Relaxed structures: F-43m SiC(110) on I-42d CdSiAs2(101)

6 cells of SiC(110) on 2 of CdSiAs2(101), with [1-10] along [010]; the film is strained by −4.1% and −4.9% in the plane and +1.8% along its normal. The learned potential PET-MAD placed the film on the substrate, for up to three pairs of terminations. DFT then relaxed up to 6 Å on each side of the interface, with the rest of the substrate held and the rest of the film rigid, and the same atoms of each slab alone.

The interface (40 As, 72 C, 20 Cd and 92 Si atoms), relaxed in r2SCAN+rVV10:
224
Lattice="5.8999 0 0 0 12.4103 0 0 0 60.48" pbc="T T F"
As 0.9 6.639 7.65
Cd 2.827 5.122 8.124
Cd 2.498 8.332 8.925
As 1.248 10.627 9.214
As 4.672 3.935 9.372
Si 0.032 5.946 9.722
As 1.67 1.82 10.134
Si 2.625 12.159 10.296
As 4.634 7.859 10.414
Si 5.855 9.783 11.018
Si 3.009 3.571 11.056
As 1.493 5.361 11.517
As 4.479 11.655 11.539
Cd 0.1 1.312 12.264
Cd 2.928 7.386 12.378
As 4.198 3.092 13.019
As 1.22 9.309 12.976
Cd 0 4.995 13.64
Cd 2.95 11.2 13.64
As 1.475 0.805 14.499
As 4.425 7.01 14.499
Si 2.95 2.593 14.938
Si 0 8.799 14.938
As 1.713 4.495 15.587
As 4.663 10.7 15.587
Si 0 0.192 16.236
Si 2.95 6.397 16.236
As 4.425 1.981 16.675
As 1.475 8.186 16.675
Cd 0 3.996 17.533
Cd 2.95 10.201 17.533
As 4.186 5.898 18.182
As 1.237 12.103 18.182
Cd 2.95 1.594 18.831
Cd 0 7.8 18.831
As 1.475 3.61 19.69
As 4.425 9.815 19.69
Si 2.95 5.398 20.129
Si 0 11.603 20.129
As 4.663 1.095 20.778
As 1.713 7.3 20.778
Si 0 2.997 21.426
Si 2.95 9.202 21.426
As 4.425 4.785 21.865
As 1.475 10.991 21.865
Cd 2.95 0.596 22.724
Cd 0 6.801 22.724
As 1.237 2.497 23.373
As 4.186 8.703 23.373
Cd 2.95 4.399 24.022
Cd 0 10.604 24.022
As 4.425 0.209 24.88
As 1.475 6.415 24.88
Si 0 1.998 25.319
Si 2.95 8.203 25.319
As 4.663 3.9 25.968
As 1.713 10.105 25.968
Si 0 5.802 26.617
Si 2.95 12.007 26.617
As 1.475 1.385 27.056
As 4.425 7.59 27.056
Cd 2.95 3.4 27.915
Cd 0 9.605 27.915
As 1.268 5.356 28.494
As 4.179 11.495 28.602
Cd 0.035 0.948 29.228
Cd 3.043 7.139 29.326
As 4.485 3.013 29.952
As 1.568 9.223 30.098
Si 0.054 4.841 30.414
Si 2.987 11.084 30.618
As 1.67 0.517 31.244
Si 5.661 8.686 31.398
As 4.663 6.591 31.45
Si 2.913 2.521 31.66
As 1.853 4.635 31.915
As 4.306 10.267 32.449
Cd 5.862 12.363 33.178
As 4.464 2.139 33.296
Cd 5.77 4.482 33.535
Si 4.099 2.721 35.515
C 2.663 3.783 35.535
C 2.662 7.856 35.513
C 5.618 7.851 35.502
C 2.674 11.924 35.483
C 5.644 11.867 35.463
C 5.603 3.737 35.624
Si 4.13 10.973 35.687
Si 1.219 2.868 35.808
Si 1.194 6.939 35.773
Si 4.136 6.952 35.774
Si 1.233 10.991 35.782
Si 2.683 0.53 37.048
Si 5.612 0.538 37.047
C 1.196 1.588 37.108
C 4.145 1.606 37.055
Si 2.666 4.697 37.11
Si 2.675 8.795 37.113
Si 5.618 8.796 37.108
C 4.148 9.858 37.135
Si 5.617 4.713 37.166
C 1.193 5.767 37.176
C 4.14 5.761 37.164
C 1.198 9.844 37.174
Si 1.198 2.606 38.713
Si 4.143 2.598 38.67
C 2.671 3.677 38.695
C 5.618 3.673 38.71
Si 1.197 6.768 38.743
Si 4.143 6.763 38.744
C 2.673 7.83 38.723
C 5.618 7.827 38.719
Si 1.198 10.896 38.724
Si 4.144 10.894 38.707
C 2.672 11.965 38.678
C 5.62 11.962 38.665
Si 2.674 0.541 40.264
Si 5.618 0.541 40.259
C 1.196 1.604 40.272
C 4.146 1.61 40.259
Si 2.672 4.669 40.27
Si 5.619 4.671 40.277
C 1.196 5.739 40.282
C 4.145 5.739 40.283
Si 2.672 8.827 40.28
Si 5.619 8.826 40.278
C 1.195 9.892 40.28
C 4.146 9.895 40.274
Si 1.196 2.613 41.842
Si 4.146 2.613 41.842
C 2.671 3.681 41.842
C 5.621 3.681 41.842
Si 1.196 6.749 41.842
Si 4.146 6.749 41.842
C 2.671 7.817 41.842
C 5.621 7.817 41.842
Si 1.196 10.886 41.842
Si 4.146 10.886 41.842
C 2.671 11.954 41.842
C 5.621 11.954 41.842
Si 2.671 0.544 43.408
Si 5.621 0.544 43.408
C 1.196 1.612 43.408
C 4.146 1.612 43.408
Si 2.671 4.681 43.408
Si 5.621 4.681 43.408
C 1.196 5.749 43.408
C 4.146 5.749 43.408
Si 2.671 8.818 43.408
Si 5.621 8.818 43.408
C 1.196 9.886 43.408
C 4.146 9.886 43.408
Si 1.196 2.613 44.974
Si 4.146 2.613 44.974
C 2.671 3.681 44.974
C 5.621 3.681 44.974
Si 1.196 6.749 44.974
Si 4.146 6.749 44.974
C 2.671 7.817 44.974
C 5.621 7.817 44.974
Si 1.196 10.886 44.974
Si 4.146 10.886 44.974
C 2.671 11.954 44.974
C 5.621 11.954 44.974
Si 2.671 0.544 46.54
Si 5.621 0.544 46.54
C 1.196 1.612 46.54
C 4.146 1.612 46.54
Si 2.671 4.681 46.54
Si 5.621 4.681 46.54
C 1.196 5.749 46.54
C 4.146 5.749 46.54
Si 2.671 8.818 46.54
Si 5.621 8.818 46.54
C 1.196 9.886 46.54
C 4.146 9.886 46.54
Si 1.195 2.611 48.107
Si 4.145 2.611 48.107
C 2.669 3.679 48.098
C 5.619 3.679 48.098
Si 1.195 6.747 48.107
Si 4.145 6.747 48.107
C 2.669 7.815 48.098
C 5.619 7.815 48.098
Si 1.195 10.884 48.107
Si 4.145 10.884 48.107
C 2.669 11.952 48.098
C 5.619 11.952 48.098
Si 2.669 0.547 49.649
Si 5.619 0.547 49.649
Si 2.669 4.684 49.649
Si 5.619 4.684 49.649
Si 2.669 8.821 49.649
Si 5.619 8.821 49.649
C 1.194 1.616 49.675
C 4.144 1.616 49.675
C 1.194 5.753 49.675
C 4.144 5.753 49.675
C 1.194 9.89 49.675
C 4.144 9.89 49.675
C 2.668 3.663 51.227
C 5.618 3.663 51.227
C 2.668 7.8 51.227
C 5.618 7.8 51.227
C 2.668 11.937 51.227
C 5.618 11.937 51.227
Si 1.193 2.606 51.28
Si 4.143 2.606 51.28
Si 1.193 6.743 51.28
Si 4.143 6.743 51.28
Si 1.193 10.88 51.28
Si 4.143 10.88 51.28
Si 2.666 0.755 52.586
Si 5.616 0.755 52.586
Si 2.666 4.892 52.586
Si 5.616 4.892 52.586
Si 2.666 9.029 52.586
Si 5.616 9.029 52.586
C 1.192 1.623 52.852
C 4.142 1.623 52.852
C 1.192 5.76 52.852
C 4.142 5.76 52.852
C 1.192 9.896 52.852
C 4.142 9.896 52.852

The strained slab of F-43m SiC(110) alone (72 C and 72 Si atoms), relaxed in r2SCAN+rVV10:
144
Lattice="5.8999 0 0 0 12.4103 0 0 0 30.72" pbc="T T F"
C 2.676 3.728 6.67
C 5.626 3.727 6.67
C 2.676 7.866 6.671
C 5.626 7.866 6.671
C 2.676 12.002 6.668
C 5.626 12.002 6.668
Si 1.201 2.831 6.94
Si 4.151 2.832 6.94
Si 1.201 6.97 6.942
Si 4.151 6.97 6.942
Si 1.201 11.106 6.938
Si 4.151 11.106 6.938
Si 2.676 0.558 8.251
Si 5.626 0.557 8.251
C 1.201 1.615 8.303
C 4.151 1.615 8.303
Si 2.676 4.694 8.252
Si 5.626 4.694 8.252
C 1.201 5.752 8.304
C 4.151 5.752 8.304
Si 2.676 8.833 8.253
Si 5.626 8.833 8.253
C 1.201 9.891 8.301
C 4.151 9.891 8.301
Si 1.2 2.635 9.888
Si 4.15 2.635 9.888
C 2.675 3.705 9.864
C 5.625 3.705 9.864
Si 1.2 6.772 9.889
Si 4.15 6.772 9.889
C 2.675 7.841 9.864
C 5.625 7.841 9.864
Si 1.2 10.908 9.888
Si 4.15 10.908 9.888
C 2.675 11.978 9.863
C 5.625 11.978 9.863
Si 2.675 0.558 11.438
Si 5.625 0.558 11.438
C 1.2 1.627 11.445
C 4.15 1.626 11.445
Si 2.675 4.695 11.439
Si 5.625 4.695 11.439
C 1.2 5.764 11.445
C 4.15 5.764 11.445
Si 2.675 8.832 11.438
Si 5.625 8.832 11.438
C 1.2 9.901 11.445
C 4.15 9.901 11.445
Si 1.201 2.63 13.011
Si 4.151 2.63 13.011
C 2.676 3.697 13.011
C 5.626 3.697 13.011
Si 1.201 6.766 13.011
Si 4.151 6.766 13.011
C 2.676 7.834 13.011
C 5.626 7.834 13.011
Si 1.201 10.903 13.011
Si 4.151 10.903 13.011
C 2.676 11.971 13.011
C 5.626 11.971 13.011
Si 2.676 0.561 14.577
Si 5.626 0.561 14.577
C 1.201 1.629 14.577
C 4.151 1.629 14.577
Si 2.676 4.698 14.577
Si 5.626 4.698 14.577
C 1.201 5.766 14.577
C 4.151 5.766 14.577
Si 2.676 8.835 14.577
Si 5.626 8.835 14.577
C 1.201 9.902 14.577
C 4.151 9.902 14.577
Si 1.201 2.63 16.143
Si 4.151 2.63 16.143
C 2.676 3.697 16.143
C 5.626 3.697 16.143
Si 1.201 6.766 16.143
Si 4.151 6.766 16.143
C 2.676 7.834 16.143
C 5.626 7.834 16.143
Si 1.201 10.903 16.143
Si 4.151 10.903 16.143
C 2.676 11.971 16.143
C 5.626 11.971 16.143
Si 2.676 0.561 17.709
Si 5.626 0.561 17.709
C 1.201 1.629 17.709
C 4.151 1.629 17.709
Si 2.676 4.698 17.709
Si 5.626 4.698 17.709
C 1.201 5.766 17.709
C 4.151 5.766 17.709
Si 2.676 8.835 17.709
Si 5.626 8.835 17.709
C 1.201 9.902 17.709
C 4.151 9.902 17.709
Si 1.2 2.628 19.276
Si 4.15 2.628 19.276
C 2.674 3.696 19.267
C 5.624 3.696 19.267
Si 1.2 6.764 19.276
Si 4.15 6.764 19.276
C 2.674 7.832 19.267
C 5.624 7.832 19.267
Si 1.2 10.901 19.276
Si 4.15 10.901 19.276
C 2.674 11.969 19.267
C 5.624 11.969 19.267
Si 2.674 0.564 20.819
Si 5.624 0.564 20.819
C 1.199 1.633 20.845
C 4.149 1.633 20.845
Si 2.674 4.701 20.819
Si 5.624 4.701 20.819
C 1.199 5.77 20.845
C 4.149 5.77 20.845
Si 2.674 8.838 20.819
Si 5.624 8.838 20.819
C 1.199 9.907 20.845
C 4.149 9.907 20.845
Si 1.198 2.623 22.45
Si 4.148 2.623 22.45
C 2.673 3.68 22.397
C 5.623 3.68 22.397
Si 1.198 6.76 22.45
Si 4.148 6.76 22.45
C 2.673 7.817 22.397
C 5.623 7.817 22.397
Si 1.198 10.897 22.45
Si 4.148 10.897 22.45
C 2.673 11.954 22.397
C 5.623 11.954 22.397
Si 2.671 0.772 23.756
Si 5.621 0.772 23.756
Si 2.671 4.909 23.756
Si 5.621 4.909 23.756
Si 2.671 9.046 23.756
Si 5.621 9.046 23.756
C 1.197 1.64 24.021
C 4.147 1.64 24.021
C 1.197 5.777 24.021
C 4.147 5.777 24.021
C 1.197 9.913 24.021
C 4.147 9.913 24.021
